Relaxed structures: Pm-3n Nb3Pt(111) on P63/mmc Ru(0001)

1 cell of Nb3Pt(111) on 7 of Ru(0001), with [1-10] along [5-4-10]; the film is strained by −2.1% and −2.1% in the plane and +2.9% along its normal. The learned potential PET-MAD placed the film on the substrate, for up to three pairs of terminations. DFT then relaxed up to 6 Å on each side of the interface, with the rest of the substrate held and the rest of the film rigid, and the same atoms of each slab alone.

The interface (24 Nb, 8 Pt and 42 Ru atoms), relaxed in r2SCAN+rVV10:
74
Lattice="-1.3496 7.0126 0 -5.3983 -4.6751 0 0 0 38.4" pbc="T T F"
Ru -5.397 -3.118 7.534
Ru -4.048 -0.78 7.534
Ru -1.349 -0.78 7.534
Ru -5.397 1.557 7.534
Ru -2.698 1.557 7.534
Ru -4.048 3.895 7.534
Ru -1.349 3.895 7.534
Ru -5.398 -1.558 9.586
Ru -2.699 -1.558 9.586
Ru -4.049 0.779 9.586
Ru -1.349 0.78 9.586
Ru -5.398 3.117 9.586
Ru -2.699 3.117 9.586
Ru -1.349 5.455 9.586
Ru -5.399 -3.118 11.738
Ru -4.049 -0.78 11.738
Ru -1.35 -0.78 11.738
Ru -5.399 1.557 11.738
Ru -2.7 1.557 11.738
Ru -4.049 3.895 11.738
Ru -1.35 3.895 11.738
Ru -5.406 -1.562 13.871
Ru -2.703 -1.553 13.872
Ru -4.052 0.779 13.896
Ru -1.349 0.779 13.868
Ru -5.405 3.122 13.87
Ru -2.708 3.113 13.872
Ru -1.348 5.451 13.872
Ru -5.401 -3.117 16.029
Ru -4.056 -0.8 16.007
Ru -1.355 -0.765 15.965
Ru -5.413 1.572 16.007
Ru -2.679 1.562 16.007
Ru -4.059 3.886 15.965
Ru -1.339 3.891 15.965
Ru -2.623 -1.599 18.084
Ru -4.051 0.781 18.062
Ru -2.705 3.204 18.086
Ru -1.423 5.407 18.085
Ru -5.508 -1.584 18.158
Ru -1.274 0.697 18.158
Ru -5.371 3.222 18.153
Nb -3.96 -0.971 20.048
Nb -2.583 1.734 20.049
Nb -5.61 1.577 20.05
Pt -5.402 -3.117 20.7
Nb -1.644 -0.698 21.256
Nb -3.977 3.604 21.264
Nb -1.137 4.107 21.254
Pt -4.05 0.779 22.289
Nb -4.04 -1.971 22.934
Nb -6.441 2.141 22.931
Nb -1.676 2.167 22.933
Pt -2.703 4.675 23.672
Nb -5.422 -0.41 24.435
Nb -2.333 0.186 24.433
Nb -4.399 2.562 24.436
Pt -5.401 -3.118 25.214
Nb -3.046 -1.756 25.945
Nb -2.359 2.917 25.944
Nb -1.352 5.852 25.948
Pt -4.051 0.78 26.721
Nb -5.698 -1.354 27.489
Nb -1.377 0.425 27.492
Nb -5.077 3.271 27.491
Pt -2.706 4.676 28.14
Nb -3.616 -1.001 28.995
Nb -5.813 1.295 29
Nb -2.722 2.048 28.995
Pt -5.397 -3.116 29.681
Nb -1.537 -0.584 30.461
Nb -4.123 3.65 30.46
Nb -1.098 3.958 30.458
Pt -4.046 0.783 30.923

The strained slab of Pm-3n Nb3Pt(111) alone (24 Nb and 8 Pt atoms), relaxed in r2SCAN+rVV10:
32
Lattice="-1.3496 7.0126 0 -5.3983 -4.6751 0 0 0 24" pbc="T T F"
Nb -3.985 -0.867 6.544
Nb -2.663 1.662 6.536
Nb -5.516 1.553 6.557
Pt -5.411 -3.109 7.188
Nb -1.715 -0.609 7.87
Nb -4.011 3.501 7.864
Nb -1.028 4.123 7.868
Pt -4.046 0.778 8.852
Nb -4.061 -1.948 9.415
Nb -6.405 2.143 9.412
Nb -1.693 2.132 9.416
Pt -2.706 4.676 10.189
Nb -5.432 -0.415 10.955
Nb -2.325 0.18 10.957
Nb -4.394 2.571 10.962
Pt -5.401 -3.117 11.735
Nb -3.046 -1.756 12.466
Nb -2.359 2.918 12.464
Nb -1.352 5.853 12.469
Pt -4.051 0.781 13.241
Nb -5.699 -1.354 14.01
Nb -1.377 0.426 14.013
Nb -5.077 3.271 14.011
Pt -2.706 4.677 14.66
Nb -3.616 -1.001 15.515
Nb -5.813 1.295 15.521
Nb -2.722 2.049 15.515
Pt -5.397 -3.116 16.201
Nb -1.537 -0.584 16.982
Nb -4.123 3.651 16.981
Nb -1.099 3.959 16.978
Pt -4.046 0.783 17.444

The interface (24 Nb, 8 Pt and 42 Ru atoms), relaxed in r2SCAN+rVV10:
74
Lattice="-1.3496 7.0126 0 -5.3983 -4.6751 0 0 0 38.4" pbc="T T F"
Ru -5.397 -3.118 7.567
Ru -4.048 -0.78 7.567
Ru -1.349 -0.78 7.567
Ru -5.397 1.557 7.567
Ru -2.698 1.557 7.567
Ru -4.048 3.895 7.567
Ru -1.349 3.895 7.567
Ru -5.398 -1.558 9.62
Ru -2.699 -1.558 9.62
Ru -4.049 0.779 9.62
Ru -1.349 0.78 9.62
Ru -5.398 3.117 9.62
Ru -2.699 3.117 9.62
Ru -1.349 5.455 9.62
Ru -5.399 -3.118 11.771
Ru -4.049 -0.78 11.771
Ru -1.35 -0.78 11.771
Ru -5.399 1.557 11.771
Ru -2.7 1.557 11.771
Ru -4.049 3.895 11.771
Ru -1.35 3.895 11.771
Ru -5.39 -1.563 13.908
Ru -2.703 -1.559 13.922
Ru -4.07 0.783 13.907
Ru -1.361 0.771 13.909
Ru -5.395 3.099 13.907
Ru -2.706 3.127 13.908
Ru -1.341 5.467 13.908
Ru -5.366 -3.149 15.983
Ru -1.336 -0.823 16.037
Ru -4.021 -0.747 16.038
Ru -2.741 1.544 15.983
Ru -4.093 3.903 16.037
Ru -1.338 3.938 15.983
Ru -5.399 1.557 16.129
Ru -5.427 -1.582 17.995
Ru -1.355 0.814 17.993
Ru -2.667 3.102 17.993
Ru -2.699 -1.562 18.225
Ru -4.022 0.854 18.303
Ru -5.48 3.102 18.302
Ru -1.297 5.39 18.304
Pt -1.353 2.332 20.132
Nb -4.37 -0.858 20.261
Nb -1.262 -0.47 20.26
Nb -3.828 3.653 20.262
Pt -5.402 1.554 20.978
Nb -4.979 -2.913 21.944
Nb -2.733 1.084 21.947
Nb -1.743 4.154 21.941
Pt -2.702 -1.565 22.627
Nb -5.072 -0.182 23.365
Nb -0.319 -0.203 23.365
Nb -4.062 2.706 23.369
Pt -1.352 2.331 24.165
Nb -4.041 -2.727 24.913
Nb -3.041 0.179 24.914
Nb -2.375 4.869 24.912
Pt -5.402 1.55 25.686
Nb -5.392 -1.161 26.426
Nb -1.009 0.561 26.421
Nb -3.058 2.917 26.424
Pt -2.703 -1.564 27.169
Nb -4.355 -3.696 27.978
Nb -3.723 0.927 27.979
Nb -1.38 5.086 27.981
Pt -1.358 2.329 28.551
Nb -4.381 -1.067 29.52
Nb -1.43 -0.363 29.516
Nb -3.646 3.752 29.516
Pt -5.397 1.554 30.189
Nb -5.24 -3.103 30.839
Nb -2.767 1.404 30.841
Nb -1.45 4.024 30.838

The strained slab of Pm-3n Nb3Pt(111) alone (24 Nb and 8 Pt atoms), relaxed in r2SCAN+rVV10:
32
Lattice="-1.3496 7.0126 0 -5.3983 -4.6751 0 0 0 24" pbc="T T F"
Pt -1.354 2.323 6.567
Nb -4.263 -0.838 7.027
Nb -1.284 -0.575 7.022
Nb -3.895 3.717 7.031
Pt -5.405 1.544 7.786
Nb -4.986 -2.885 8.469
Nb -2.694 1.066 8.473
Nb -1.767 4.12 8.469
Pt -2.698 -1.574 9.306
Nb -5.076 -0.214 9.977
Nb -0.334 -0.195 9.979
Nb -4.039 2.704 9.98
Pt -1.355 2.323 10.741
Nb -4.064 -2.75 11.516
Nb -3.041 0.194 11.52
Nb -2.352 4.851 11.518
Pt -5.401 1.543 12.288
Nb -5.391 -1.168 13.028
Nb -1.008 0.554 13.023
Nb -3.057 2.91 13.026
Pt -2.702 -1.571 13.771
Nb -4.353 -3.703 14.579
Nb -3.722 0.92 14.581
Nb -1.379 5.079 14.583
Pt -1.357 2.322 15.152
Nb -4.38 -1.075 16.122
Nb -1.429 -0.371 16.118
Nb -3.645 3.745 16.117
Pt -5.395 1.547 16.791
Nb -5.239 -3.111 17.441
Nb -2.765 1.397 17.442
Nb -1.449 4.017 17.44
